Relaxed point defects in Ba2CaTeO6 (Fm-3m)

Each is one defect in a periodic cell, named by the atoms that it adds and removes. Nearby atoms may have rearranged, and its site needn't be the most stable one. Unless it was free, the lattice is the bulk crystal's, which may come from another functional.

Te in place of one O atom (Ba12Ca6O35Te7, charge +6), loosely relaxed in r2SCAN:
60
Lattice="8.4096 4.2048 -4.2048 4.2048 -8.4096 -4.2048 -4.2048 -4.2048 -8.4096" pbc="T T T"
Ba 6.318 -6.303 -14.731
O 6.515 -8.413 -12.686
O 8.387 -6.456 -12.682
Ca 4.246 -8.367 -12.613
O 1.973 -8.343 -12.596
O 4.491 -6.058 -12.586
Ca 8.484 -4.257 -12.589
Te 4.115 -4.238 -12.59
O 6.187 -3.651 -12.616
O 4.138 -2.207 -12.609
O -0.053 -8.343 -10.739
O 4.308 -4.1 -10.721
Ba 2.152 -6.434 -10.538
Ba 2.155 -1.952 -10.507
Ba 2.082 -10.403 -10.432
Ba 6.358 -6.346 -10.442
O 4.323 -0.068 -10.359
O 4.155 -8.345 -10.346
O 8.367 -4.164 -10.282
O -0.413 -4.219 -10.19
Ba 6.323 -2.222 -9.758
O -0.295 -6.121 -8.456
Te 4.218 -8.39 -8.43
O 4.214 -6.484 -8.38
O 8.494 -6.134 -8.375
Te -2.314 -5.975 -8.406
O 1.95 -4.414 -8.406
Ca 4.215 -4.254 -8.389
O 10.341 -4.161 -8.406
Te 0.157 -4.116 -8.423
O 0.09 -2.268 -8.394
Te 4.218 0.037 -8.404
O 2.289 -8.377 -8.346
O 6.506 -4.283 -8.285
Te 8.444 -4.231 -8.346
O 8.419 -2.278 -8.294
O 4.197 -1.917 -8.311
O 6.143 0.04 -8.328
O -0.481 -4.267 -6.677
O 4.316 -8.47 -6.476
O 4.185 0.081 -6.484
Ba 6.293 -6.211 -6.384
O 8.477 -4.229 -6.443
Ba 2.214 -1.966 -6.395
Ba 6.284 2.122 -6.36
Ba 2.166 -6.368 -6.28
O 4.277 -4.228 -6.166
Ba 6.285 -2.117 -6.215
O 8.478 0.088 -6.059
O 2.3 -4.267 -4.374
Te 4.267 -4.206 -4.267
O 4.228 -2.261 -4.318
O -0.021 -1.92 -4.315
O 1.941 0 -4.312
Ca 4.018 -8.215 -4.212
O 4.323 -6.108 -4.208
Ca -0.022 -4.203 -4.224
Ca 4.216 0.059 -4.219
O 6.468 -0.067 -4.13
Ba 2.136 -2.209 -2.854

Te in place of one O atom (Ba12Ca6O35Te7, charge -2), loosely relaxed in r2SCAN:
60
Lattice="8.4096 4.2048 -4.2048 4.2048 -8.4096 -4.2048 -4.2048 -4.2048 -8.4096" pbc="T T T"
Ba 6.275 -6.208 -14.551
O 4.319 -6.223 -12.678
Te 4.133 -4.207 -12.651
O 6.375 -4.191 -12.703
Ca 4.208 -8.432 -12.615
O 1.938 -8.276 -12.62
O 8.331 -6.455 -12.584
O 6.476 -8.474 -12.514
O 0.051 -8.44 -10.692
Ba 2.234 -6.304 -10.61
Ba 6.281 -6.297 -10.613
Ba 2.078 -10.442 -10.472
O 4.189 -4.419 -10.499
Ba 2.115 -2.027 -10.521
O 4.261 -8.372 -10.319
O 8.364 -4.2 -10.313
O 0.323 -4.104 -10.349
Ba 6.078 -2.54 -10.309
O 4.014 0.08 -10.316
O 2.307 -8.593 -8.456
O 0.734 -6.057 -8.452
Ca 8.343 -0.099 -8.547
O 6.102 0.133 -8.55
Te 4.208 -8.442 -8.393
Ca 0.092 -8.304 -8.396
O 8.602 -6.106 -8.415
O 6.435 -4.531 -8.393
Te 0.394 -4.15 -8.419
Te 8.312 -4.209 -8.389
Ca 12.165 -4.07 -8.406
O 2.19 -3.741 -8.425
O -0.037 -2.251 -8.36
O 7.944 -2.324 -8.415
O 4.318 -1.895 -8.374
Te 4.194 0.031 -8.416
O 4.099 -6.532 -8.309
Te -2.079 -4.698 -8.343
Ca 4.247 -4.282 -8.323
O 10.119 -3.743 -8.343
O 4.103 -8.489 -6.488
O 0.45 -4.176 -6.492
O 8.304 -4.243 -6.469
O 4.252 0.021 -6.482
O 8.32 -0.068 -6.355
Ba 2.162 -6.297 -6.286
Ba 6.33 -6.325 -6.312
Ba 6.307 -2.067 -6.259
Ba 2.163 -2.024 -6.297
Ba 6.295 2.021 -6.339
O 4.217 -4.205 -6.103
O 0.109 -1.966 -4.293
O 6.357 -0.319 -4.276
O 4.4 -6.119 -4.233
O 2.301 -4.436 -4.178
Te 4.226 -4.224 -4.194
O 4.025 -2.311 -4.19
Ca 4.202 0.008 -4.169
O 7.735 2.224 -4.217
O 1.929 0.063 -4.13
Ba 1.94 -2.444 -2.346

Te in place of one O atom (Ba12Ca6O35Te7, charge +3, atomic moments summing to 0.8 μB), loosely relaxed in r2SCAN:
60
Lattice="8.4096 4.2048 -4.2048 4.2048 -8.4096 -4.2048 -4.2048 -4.2048 -8.4096" pbc="T T T"
Ba 6.329 -6.303 -14.744
O 6.169 -3.784 -12.836
O 6.47 -8.399 -12.644
O 1.972 -8.332 -12.648
Ca 4.226 -8.343 -12.614
O 8.33 -6.442 -12.645
O 4.468 -6.045 -12.637
Ca 8.452 -4.257 -12.596
Te 4.152 -4.187 -12.622
O 4.067 -2.237 -12.62
O 0.019 -8.4 -10.749
O 4.369 -4.122 -10.727
Ba 2.065 -6.348 -10.526
Ba 6.32 -6.306 -10.454
Ba 2.129 -2.027 -10.503
Ba 2.101 -10.443 -10.446
O 4.132 -8.32 -10.36
O -0.019 -4.114 -10.353
O 8.342 -4.132 -10.277
O 4.278 -0.035 -10.316
Ba 6.288 -2.16 -9.618
O -0.076 -6.196 -8.549
O 2.256 -8.411 -8.391
Te 4.179 -8.367 -8.449
O 4.136 -6.459 -8.404
O 8.529 -6.139 -8.432
O 1.909 -4.231 -8.403
Ca 4.17 -4.247 -8.391
O 10.354 -4.154 -8.432
Te 0.05 -4.091 -8.43
Ca 12.477 -4.111 -8.446
Ca 8.399 -0.001 -8.409
Te 4.168 0.056 -8.376
Te -2.127 -5.995 -8.311
Te 8.449 -4.24 -8.348
O -0.014 -2.204 -8.338
O 4.129 -1.899 -8.257
O 6.104 0.096 -8.281
O 6.507 -4.339 -8.244
O 8.442 -2.298 -8.22
O 4.25 -8.441 -6.522
O -0.096 -4.295 -6.5
O 4.143 0.097 -6.465
Ba 6.315 -6.267 -6.375
O 8.51 -4.292 -6.444
Ba 2.131 -2.018 -6.392
Ba 2.075 -6.313 -6.301
Ba 6.291 2.13 -6.336
O 4.243 -4.271 -6.167
Ba 6.293 -2.096 -6.167
O 8.34 0.062 -6.117
O 2.315 -4.347 -4.301
Te 4.264 -4.244 -4.264
O 4.211 -2.291 -4.334
O -0.024 -1.904 -4.338
O 1.911 0.064 -4.315
O 4.381 -6.16 -4.22
Ca 4.22 0.047 -4.231
O 6.483 -0.1 -4.111
Ba 2.107 -2.16 -2.832

Te in place of one O atom (Ba12Ca6O35Te7, charge +1, atomic moments summing to 0.7 μB), loosely relaxed in r2SCAN:
60
Lattice="8.4096 4.2048 -4.2048 4.2048 -8.4096 -4.2048 -4.2048 -4.2048 -8.4096" pbc="T T T"
Ba 6.265 -6.275 -14.65
O 6.456 -8.521 -12.569
O 1.929 -8.37 -12.579
Ca 4.198 -8.445 -12.616
O 8.264 -6.455 -12.611
O 4.324 -6.115 -12.634
Te 4.2 -4.181 -12.646
O 6.122 -4.035 -12.635
O 4.049 -2.247 -12.64
O -0.024 -8.419 -10.682
O 4.183 -4.2 -10.715
Ba 2.205 -6.376 -10.625
Ba 2.123 -2.051 -10.558
Ba 6.3 -6.352 -10.536
Ba 2.036 -10.401 -10.405
O 4.259 -8.414 -10.319
O 0.457 -4.212 -10.342
O 8.353 -4.193 -10.321
Ba 6.18 -2.298 -10.287
O 4.086 0.012 -10.323
O 2.259 -8.549 -8.465
Te -2.047 -4.43 -8.458
O 6.409 -4.367 -8.451
Ca 8.366 -0.043 -8.489
O 6.101 0.158 -8.46
Te 4.175 -8.433 -8.388
Ca -0.002 -8.33 -8.392
O 4.103 -6.509 -8.389
O 0.681 -6.107 -8.425
O 8.463 -6.124 -8.4
Te 0.467 -4.216 -8.422
Ca 4.245 -4.248 -8.397
Te 8.297 -4.208 -8.394
Ca 12.176 -4.176 -8.396
O 2.207 -3.671 -8.384
O -0.18 -2.353 -8.429
O 8.139 -2.289 -8.383
O 4.353 -1.898 -8.358
Te 4.176 0.02 -8.406
O 10.151 -4.008 -8.336
O 4.044 -8.461 -6.475
O 0.378 -4.214 -6.503
O 8.262 -4.215 -6.471
O 4.202 0.046 -6.471
Ba 6.251 -6.208 -6.414
Ba 6.25 2.061 -6.356
Ba 6.282 -2.073 -6.266
Ba 2.148 -6.344 -6.231
Ba 2.168 -2.028 -6.243
O 8.429 0.002 -6.171
O 4.24 -4.252 -6.118
O 6.493 -0.09 -4.293
O 4.274 -6.166 -4.18
O 2.282 -4.337 -4.202
Te 4.215 -4.244 -4.2
O 4.131 -2.31 -4.221
O 0.062 -1.958 -4.232
Ca 4.218 0.004 -4.159
O 1.907 0.047 -4.092
Ba 2.008 -2.331 -2.381

Te in place of one O atom (Ba12Ca6O35Te7, charge +5, atomic moments summing to 0.8 μB), loosely relaxed in r2SCAN:
60
Lattice="8.4096 4.2048 -4.2048 4.2048 -8.4096 -4.2048 -4.2048 -4.2048 -8.4096" pbc="T T T"
Ba 6.325 -6.298 -14.737
O 6.496 -8.407 -12.662
O 8.363 -6.444 -12.664
O 6.191 -3.716 -12.712
Ca 4.239 -8.378 -12.613
O 1.97 -8.347 -12.613
O 4.458 -6.072 -12.602
Te 4.111 -4.243 -12.598
O 4.133 -2.229 -12.62
O -0.034 -8.36 -10.744
O 4.347 -4.102 -10.73
Ba 2.128 -6.428 -10.539
Ba 2.161 -1.956 -10.507
Ba 2.076 -10.415 -10.434
O 4.148 -8.338 -10.356
Ba 6.35 -6.326 -10.447
O 8.368 -4.148 -10.281
O 4.303 -0.056 -10.34
O -0.314 -4.195 -10.233
Ba 6.321 -2.171 -9.682
O -0.209 -6.125 -8.491
Ca 0.072 -8.455 -8.387
O 2.277 -8.384 -8.374
Te 4.205 -8.38 -8.44
O 4.189 -6.473 -8.393
O 8.517 -6.135 -8.389
Te -2.269 -6.018 -8.36
O 1.966 -4.345 -8.395
Ca 4.225 -4.251 -8.391
O 10.356 -4.169 -8.416
Te 0.157 -4.135 -8.431
O 0.011 -2.284 -8.384
Ca 8.394 0.005 -8.416
Te 4.199 0.051 -8.391
O 6.516 -4.298 -8.264
Te 8.452 -4.23 -8.349
O 8.451 -2.28 -8.267
O 4.172 -1.907 -8.288
O 6.13 0.068 -8.3
O -0.437 -4.283 -6.663
O 4.288 -8.461 -6.498
O 4.169 0.09 -6.473
Ba 6.293 -6.221 -6.389
O 8.503 -4.249 -6.443
Ba 2.203 -1.969 -6.388
Ba 6.281 2.132 -6.356
Ba 2.157 -6.363 -6.276
O 4.265 -4.234 -6.167
Ba 6.285 -2.119 -6.194
O 8.412 0.071 -6.074
O 2.297 -4.285 -4.357
Te 4.259 -4.214 -4.266
O 4.229 -2.264 -4.321
O -0.019 -1.916 -4.335
O 1.932 0.028 -4.32
Ca 4.042 -8.246 -4.223
O 4.335 -6.125 -4.219
Ca 4.212 0.06 -4.222
O 6.461 -0.068 -4.099
Ba 2.125 -2.168 -2.845

Te in place of one O atom (Ba12Ca6O35Te7, charge -3, atomic moments summing to 0.8 μB), loosely relaxed in r2SCAN:
60
Lattice="8.4096 4.2048 -4.2048 4.2048 -8.4096 -4.2048 -4.2048 -4.2048 -8.4096" pbc="T T T"
Ba 6.296 -6.189 -14.541
O 4.328 -6.178 -12.705
Te 4.116 -4.171 -12.663
O 6.385 -4.228 -12.713
Ca 4.207 -8.391 -12.609
O 1.937 -8.265 -12.632
O 8.326 -6.454 -12.581
O 6.475 -8.462 -12.492
O 0.081 -8.444 -10.692
Ba 2.217 -6.287 -10.616
Ba 6.285 -6.286 -10.622
Ba 2.116 -10.457 -10.517
O 4.188 -4.468 -10.502
Ba 2.044 -2.002 -10.49
O 0.332 -4.09 -10.435
O 4.266 -8.34 -10.316
O 8.359 -4.19 -10.309
Ba 6.064 -2.579 -10.302
O 3.97 0.09 -10.315
O 6.1 0.144 -8.574
O 2.323 -8.646 -8.46
Ca 8.342 -0.099 -8.538
Te 4.214 -8.446 -8.391
Ca 0.106 -8.29 -8.398
O 0.832 -6.132 -8.448
O 8.585 -6.094 -8.428
O 6.431 -4.544 -8.378
Te 0.421 -4.158 -8.409
Te 8.306 -4.201 -8.382
Ca 12.14 -4.115 -8.421
O 2.224 -3.68 -8.442
O 7.901 -2.32 -8.406
O 4.326 -1.887 -8.377
Te 4.194 0.036 -8.426
O 4.094 -6.544 -8.283
Te -2.122 -4.765 -8.272
Ca 4.243 -4.307 -8.319
O 10.098 -3.688 -8.325
O -0.078 -2.169 -8.329
O 4.122 -8.519 -6.489
O 8.294 -4.237 -6.463
O 4.269 0.019 -6.492
O 0.56 -4.171 -6.417
Ba 6.269 2.025 -6.387
Ba 6.375 -6.374 -6.274
Ba 2.166 -6.288 -6.273
Ba 6.296 -2.087 -6.269
Ba 2.152 -2.026 -6.309
O 8.32 -0.029 -6.333
O 4.205 -4.206 -6.1
O 0.147 -1.966 -4.309
O 6.383 -0.366 -4.315
O 4.412 -6.131 -4.235
Te 4.228 -4.233 -4.193
O 4.026 -2.317 -4.198
Ca 4.221 0.015 -4.194
O 7.515 2.2 -4.235
O 2.311 -4.449 -4.129
O 1.937 0.073 -4.141
Ba 1.975 -2.406 -2.349

Te in place of one Ba atom (Ba11Ca6O36Te7, charge +2), loosely relaxed in r2SCAN:
60
Lattice="8.4096 4.2048 -4.2048 4.2048 -8.4096 -4.2048 -4.2048 -4.2048 -8.4096" pbc="T T T"
Ba 6.356 -6.316 -14.735
Ca 0.036 -12.567 -12.592
O 6.488 -8.627 -12.582
Ca 4.183 -8.427 -12.628
O 1.911 -8.275 -12.639
O 8.128 -6.463 -12.638
O 4.3 -6.127 -12.577
Te 4.201 -4.2 -12.595
O 6.129 -4.102 -12.568
O 4.119 -2.272 -12.61
O -0.104 -8.322 -10.715
O 4.159 -4.192 -10.667
Ba 2.073 -6.328 -10.606
Ba 6.282 -2.139 -10.566
Ba 6.31 -6.255 -10.548
Ba 2.084 -2.089 -10.546
O 4.195 -8.517 -10.359
O 8.45 -4.285 -10.353
O 0.13 -4.332 -10.341
O 4.189 -0.002 -10.342
O 2.274 -8.903 -8.623
O -1.923 -4.323 -8.568
O -0.093 -2.267 -8.57
O 6.241 0.591 -8.625
Te 4.184 -8.402 -8.456
O 6.465 -4.347 -8.465
Te -0.03 -4.158 -8.45
O 8.276 -2.31 -8.502
Te 4.157 0.065 -8.452
Ca 0 -8.417 -8.445
O 3.924 -6.539 -8.448
O 8.484 -6.158 -8.358
Ca 4.191 -4.177 -8.413
Te 8.39 -4.232 -8.424
O 10.322 -4.133 -8.387
O 4.569 -1.807 -8.405
Ca 8.504 -0.163 -8.292
O 0.082 -6.059 -8.166
O 1.869 -4.075 -8.186
O 4.07 -8.556 -6.577
O 4.37 0.075 -6.552
O 8.363 -4.165 -6.502
O -0.318 -3.838 -6.398
Ba 6.315 -2.154 -6.252
Ba 2.221 -2.108 -6.322
Ba 2.12 -6.299 -6.249
Ba 6.306 -6.246 -6.25
O 4.238 -4.185 -6.163
Ba 6.281 2.103 -6.152
O 8.434 0.001 -6.115
Te -1.524 -2.288 -5.724
O 0.004 -2.062 -4.482
O 4.213 -6.11 -4.284
O 2.264 -4.262 -4.298
O 4.103 -2.262 -4.263
Te 4.205 -4.199 -4.221
O 6.483 -0.092 -4.223
O 1.867 0.02 -4.192
Ca 4.2 -0.007 -4.215
Ba 2.128 -2.132 -2.082

Te in place of one Ba atom (Ba11Ca6O36Te7, charge +1, atomic moments summing to 0.7 μB), loosely relaxed in r2SCAN:
60
Lattice="8.4096 4.2048 -4.2048 4.2048 -8.4096 -4.2048 -4.2048 -4.2048 -8.4096" pbc="T T T"
Ba 6.375 -6.34 -14.696
O 6.486 -8.469 -12.719
Ca 0.034 -12.58 -12.595
Ca 4.193 -8.424 -12.608
O 1.909 -8.318 -12.571
O 8.318 -6.483 -12.584
O 4.252 -6.122 -12.621
Te 4.212 -4.199 -12.611
O 4.176 -2.272 -12.609
O 6.141 -4.159 -12.504
O -0.163 -8.347 -10.714
O 4.092 -4.209 -10.684
Ba 2.114 -6.333 -10.618
Ba 6.353 -6.256 -10.572
Ba 2.122 -2.069 -10.531
Ba 6.258 -2.115 -10.499
O 4.503 -8.284 -10.339
O 0.228 -4.365 -10.33
O 8.547 -4.271 -10.35
O 4.293 -0.04 -10.329
O 2.308 -8.673 -8.862
O -1.922 -4.233 -8.683
O 0.008 -2.272 -8.62
Te 4.212 -8.362 -8.463
O 6.48 -4.266 -8.539
Te -0.028 -4.167 -8.455
O 8.363 -2.299 -8.498
Ca 0.017 -8.422 -8.443
O 4.03 -6.493 -8.351
O 8.441 -6.151 -8.368
Ca 4.177 -4.197 -8.412
Te 8.409 -4.223 -8.422
O 4.271 -1.923 -8.38
Te 4.205 0.009 -8.414
O 10.337 -4.178 -8.303
Ca 8.438 -0.112 -8.334
O 6.144 0.057 -8.277
O -0.013 -6.068 -8.156
O 1.852 -4.157 -8.091
O 3.912 -8.591 -6.602
O 8.298 -4.162 -6.503
O 4.11 0.008 -6.479
O -0.434 -3.844 -6.443
Ba 6.31 -6.214 -6.262
Ba 2.218 -2.073 -6.344
Ba 6.296 -2.125 -6.299
Ba 2.112 -6.31 -6.243
O 4.299 -4.184 -6.153
Ba 6.246 2.038 -6.23
O 8.53 0.03 -6.127
Te -1.566 -2.163 -5.917
O -0.105 -2.007 -4.553
O 2.252 -4.207 -4.358
O 4.174 -6.114 -4.276
O 6.489 -0.043 -4.316
Te 4.194 -4.197 -4.22
O 4.145 -2.264 -4.242
Ca 4.194 -0.009 -4.189
O 1.876 -0.064 -3.981
Ba 2.127 -2.141 -2.067

Te in place of one Ca atom (Ba12Ca5O36Te7, charge +4), relaxed in r2SCAN:
60
Lattice="8.4096 4.2048 -4.2048 4.2048 -8.4096 -4.2048 -4.2048 -4.2048 -8.4096" pbc="T T T"
Ba 6.318 -6.313 -14.725
O 6.506 -8.421 -12.712
O 8.396 -6.514 -12.7
O 1.905 -8.512 -12.625
Ca 4.206 -8.432 -12.634
O 4.174 -6.139 -12.61
Te 4.198 -4.248 -12.609
Ca 8.41 -4.207 -12.615
O 6.098 -4.13 -12.603
O 4.213 -1.957 -12.609
Te 4.205 -0.001 -12.612
O 0.015 -8.5 -10.717
O 4.2 -4.13 -10.71
O 4.21 -0.001 -10.655
Ba 2.092 -10.523 -10.513
Ba 2.099 -6.308 -10.507
Ba 6.312 -6.303 -10.51
Ba 2.105 -2.095 -10.517
Ba 6.302 -2.097 -10.516
O 4.235 -8.406 -10.341
O -0.098 -4.213 -10.298
O 8.512 -4.205 -10.313
O 4.199 -1.902 -8.485
O 6.099 -0.011 -8.484
Te 4.213 -8.407 -8.449
O -0.104 -6.11 -8.408
O 8.507 -6.095 -8.415
O -2.251 -4.197 -8.409
Te 0.03 -4.21 -8.403
O 1.92 -4.217 -8.399
Ca 4.205 -4.205 -8.408
O 6.49 -4.195 -8.417
Te 8.38 -4.199 -8.414
O 10.66 -4.209 -8.406
O -0.095 -2.315 -8.4
O 8.513 -2.3 -8.406
Te 4.198 -0.003 -8.366
Ca 8.41 0.001 -8.406
O 2.312 -8.398 -8.331
O 4.211 -6.507 -8.332
O -0.101 -4.204 -6.503
O 8.508 -4.198 -6.518
O 4.176 -0.006 -6.474
Ba 2.108 -6.314 -6.296
Ba 6.306 -6.314 -6.3
Ba 2.099 -2.107 -6.306
Ba 6.309 -2.104 -6.311
Ba 6.316 2.112 -6.3
O 4.201 -8.406 -6.16
O 4.21 -4.28 -6.106
O 8.395 0.09 -6.098
O 4.198 -6.45 -4.207
O 2.311 -4.28 -4.213
Te 4.213 -4.166 -4.206
O 4.236 -2.273 -4.206
Ca 4.205 0.021 -4.182
O 6.505 0.101 -4.191
O 0.014 -1.896 -4.113
O 1.905 0.011 -4.103
Ba 2.092 -2.098 -2.089

Te in place of one Ca atom (Ba12Ca5O36Te7, charge +3, atomic moments summing to 0.9 μB), loosely relaxed in r2SCAN:
60
Lattice="8.4096 4.2048 -4.2048 4.2048 -8.4096 -4.2048 -4.2048 -4.2048 -8.4096" pbc="T T T"
Ba 6.293 -6.288 -14.701
O 6.494 -8.421 -12.695
O 8.396 -6.505 -12.686
O 1.916 -8.489 -12.622
Ca 4.205 -8.415 -12.617
O 4.182 -6.116 -12.606
Te 4.198 -4.208 -12.607
Ca 8.41 -4.206 -12.614
O 6.108 -4.14 -12.602
O 4.209 -2.063 -12.61
Te 4.206 -0.003 -12.615
O 0.011 -8.483 -10.707
O 4.199 -4.141 -10.7
Ba 2.119 -10.494 -10.492
Ba 2.099 -6.309 -10.507
Ba 6.311 -6.305 -10.509
Ba 2.08 -2.121 -10.493
Ba 6.323 -2.122 -10.492
O 4.212 -0.005 -10.543
O 4.231 -8.404 -10.319
O -0.077 -4.21 -10.313
O 8.495 -4.207 -10.32
O 4.201 -1.914 -8.469
O 6.109 -0.008 -8.47
Te 4.213 -8.405 -8.411
O -0.083 -6.117 -8.409
O 8.489 -6.11 -8.413
O -2.144 -4.203 -8.412
Te -0.004 -4.208 -8.405
O 1.904 -4.211 -8.401
Ca 4.206 -4.205 -8.408
O 6.507 -4.2 -8.415
Te 8.416 -4.203 -8.41
O 10.553 -4.206 -8.404
O -0.079 -2.301 -8.404
O 8.492 -2.293 -8.406
Te 4.197 -0.006 -8.406
O 2.302 -8.401 -8.344
O 4.209 -6.497 -8.344
O -0.086 -4.203 -6.496
O 8.487 -4.2 -6.503
O 4.18 -0.005 -6.497
O 4.199 -8.405 -6.267
Ba 2.086 -6.288 -6.323
Ba 6.332 -6.289 -6.323
Ba 2.102 -2.107 -6.307
Ba 6.307 -2.106 -6.311
Ba 6.292 2.086 -6.325
O 4.211 -4.267 -6.116
O 8.398 0.074 -6.107
O 4.202 -6.339 -4.207
O 2.301 -4.269 -4.213
Ca 0.001 -4.204 -4.201
Te 4.213 -4.204 -4.208
O 4.228 -2.294 -4.209
Ca 4.205 0.004 -4.199
O 6.495 0.08 -4.194
O 0.014 -1.905 -4.128
O 1.915 0.011 -4.12
Ba 2.119 -2.124 -2.117

Te in place of one Ca atom (Ba12Ca5O36Te7, charge +1, atomic moments summing to 0.8 μB), loosely relaxed in r2SCAN:
60
Lattice="8.4096 4.2048 -4.2048 4.2048 -8.4096 -4.2048 -4.2048 -4.2048 -8.4096" pbc="T T T"
Ba 6.317 -6.31 -14.672
O 4.209 -2.163 -12.663
O 1.919 -8.457 -12.62
Ca 4.199 -8.415 -12.628
O 4.197 -6.111 -12.593
Te 4.207 -4.191 -12.613
Ca 8.407 -4.201 -12.608
O 6.124 -4.15 -12.607
O 6.465 -8.425 -12.539
O 8.393 -6.469 -12.516
O -0.011 -8.431 -10.694
O 4.206 -4.109 -10.697
Ba 2.094 -10.519 -10.469
Ba 2.102 -6.321 -10.512
Ba 6.311 -6.317 -10.51
Ba 2.096 -2.095 -10.456
Ba 6.309 -2.095 -10.455
O 4.199 -8.388 -10.39
O -0.052 -4.209 -10.326
O 8.471 -4.185 -10.32
O 4.204 0.016 -10.254
O 2.261 -8.402 -8.477
Te 4.206 -8.41 -8.482
O 4.203 -6.465 -8.455
O -0.062 -6.126 -8.42
O 8.464 -6.113 -8.402
O -2.042 -4.216 -8.427
Te -0.014 -4.214 -8.412
O 1.902 -4.212 -8.408
Ca 4.205 -4.204 -8.407
O 6.508 -4.192 -8.405
Te 8.425 -4.2 -8.406
O 10.45 -4.21 -8.404
O -0.065 -2.301 -8.415
O 8.481 -2.287 -8.398
O 4.205 -1.944 -8.351
Te 4.202 -0.002 -8.328
O 6.146 -0.011 -8.329
O 4.205 -8.429 -6.536
O -0.07 -4.228 -6.499
O 8.469 -4.204 -6.491
Ba 2.105 -6.31 -6.355
Ba 6.312 -6.311 -6.357
O 4.208 -0.023 -6.419
Ba 6.301 2.101 -6.356
Ba 2.1 -2.097 -6.3
Ba 6.307 -2.094 -6.301
O 4.208 -4.284 -6.123
O 8.422 0.029 -6.122
O 0.012 -1.944 -4.292
O 1.944 0.012 -4.266
O 4.203 -6.222 -4.167
Ca 0.002 -4.21 -4.209
O 2.286 -4.246 -4.213
Te 4.205 -4.221 -4.206
O 4.218 -2.297 -4.223
Ca 4.212 0.004 -4.185
O 6.496 0.061 -4.197
Te 8.413 4.186 -4.217
Ba 2.109 -2.112 -2.159

One O vacancy (Ba26Ca13O77Te13, charge +2), loosely relaxed in r2SCAN:
129
Lattice="12.6145 0 -4.2048 4.2048 -12.6145 0 0 4.2048 -12.6145" pbc="T T T"
O 12.6 -8.41 -14.886
O 12.62 0.005 -14.89
Ba 10.577 -6.231 -14.792
Ba 14.713 -6.29 -14.705
Ba 10.514 -2.095 -14.717
Ba 10.511 2.083 -14.702
O 12.608 -4.22 -14.546
O 8.395 0.011 -14.542
O 14.919 -8.412 -12.686
Te 8.512 -8.411 -12.613
O 10.352 -8.413 -12.606
Ca 12.67 -8.414 -12.619
O 8.142 -6.558 -12.616
O 4.288 -6.157 -12.618
O 12.613 -6.143 -12.619
O 10.672 -4.256 -12.623
Te 4.218 -4.212 -12.62
O 6.138 -4.178 -12.616
Ca 8.398 -4.192 -12.618
Te 12.605 -4.216 -12.616
O 14.53 -4.207 -12.609
O 4.184 -2.286 -12.619
O 12.584 -2.294 -12.615
O 8.387 -1.919 -12.612
O 1.938 -0.03 -12.612
Ca 4.195 -0.014 -12.613
O 6.47 0.043 -12.609
Te 8.404 0.005 -12.611
O 10.328 -0.001 -12.618
Ca 12.601 -0.019 -12.598
O 8.409 1.931 -12.615
O 12.625 2.274 -12.624
O 3.933 2.351 -12.615
O 8.138 -8.41 -10.762
O 4.202 -4.214 -10.691
O 12.592 -4.221 -10.688
O 8.402 0.01 -10.681
Ba 14.732 -6.305 -10.516
Ba 2.103 -2.119 -10.515
Ba 6.305 -2.099 -10.514
Ba 10.51 -2.096 -10.509
Ba 10.529 2.099 -10.511
O 4.304 -8.413 -10.365
O 12.622 -8.413 -10.352
Ba 6.271 -6.199 -10.407
Ba 10.584 -6.238 -10.443
Ba 2.065 1.989 -10.405
Ba 6.385 2.024 -10.438
O 8.421 -4.215 -10.34
O 4.214 0.003 -10.333
O 12.588 -0.007 -10.323
O 10.678 -8.415 -8.466
O 12.607 -10.341 -8.424
Te 4.225 -8.411 -8.422
O 6.144 -8.411 -8.377
Ca 8.404 -8.411 -8.403
Te 12.611 -8.412 -8.426
O 14.535 -8.408 -8.41
O 4.213 -6.482 -8.425
O 12.597 -6.484 -8.428
O 8.421 -6.135 -8.424
Ca 4.194 -4.195 -8.399
O 6.489 -4.208 -8.414
Te 8.42 -4.206 -8.41
O 10.347 -4.212 -8.419
Ca 12.619 -4.207 -8.411
O 8.425 -2.284 -8.413
O 4.207 -1.928 -8.408
O 12.619 -1.929 -8.395
O 2.279 -0.003 -8.409
Te 4.212 -0.007 -8.403
O 6.14 -0.001 -8.411
Ca 8.425 -0.014 -8.39
Te 12.627 -0.002 -8.397
O 4.213 1.923 -8.417
O 10.703 -0.002 -8.344
O 4.181 -8.409 -6.497
O 12.591 -8.411 -6.501
O 8.424 -4.21 -6.488
O 4.21 -0.001 -6.48
O 12.701 0 -6.454
Ba 6.309 -10.514 -6.309
Ba 10.502 -10.512 -6.308
Ba 14.701 -10.496 -6.326
Ba 6.315 -6.309 -6.298
Ba 10.521 -6.307 -6.304
Ba 14.722 -6.32 -6.31
Ba 2.1 -2.102 -6.319
Ba 6.304 -2.108 -6.316
Ba 10.502 -2.124 -6.319
O 8.425 -8.411 -6.136
O 4.21 -4.202 -6.13
O 12.623 -4.194 -6.132
O 8.379 -0.002 -6.115
O 4.208 -10.689 -4.197
O 12.593 -10.689 -4.193
O 8.416 -10.336 -4.199
O 14.907 -8.467 -4.214
Ca 4.193 -8.398 -4.225
O 6.489 -8.408 -4.209
Te 8.422 -8.406 -4.213
O 10.348 -8.419 -4.2
Ca 12.628 -8.398 -4.223
O 8.426 -6.484 -4.206
O 4.21 -6.127 -4.202
O 12.599 -6.124 -4.207
O 2.284 -4.2 -4.201
Te 4.216 -4.205 -4.209
O 6.143 -4.2 -4.202
Ca 8.429 -4.214 -4.218
Te 12.633 -4.198 -4.204
O 10.709 -4.146 -4.205
O 4.214 -2.276 -4.197
O 12.702 -2.253 -4.202
O 8.387 -1.928 -4.19
O 1.932 -0.002 -4.233
Ca 4.19 0 -4.213
O 6.456 -0.001 -4.158
Te 8.385 -0.001 -4.195
O 10.314 -0.001 -4.202
Ca 12.482 0 -4.204
O 8.417 -8.417 -2.282
O 4.216 -4.195 -2.278
Ba 6.268 -10.404 -2.213
Ba 2.068 -2.209 -2.207
Ba 6.375 -2.179 -2.174
Ba 6.308 -6.302 -2.103
O 4.21 -8.42 -1.933
O 3.946 -0.002 -1.853
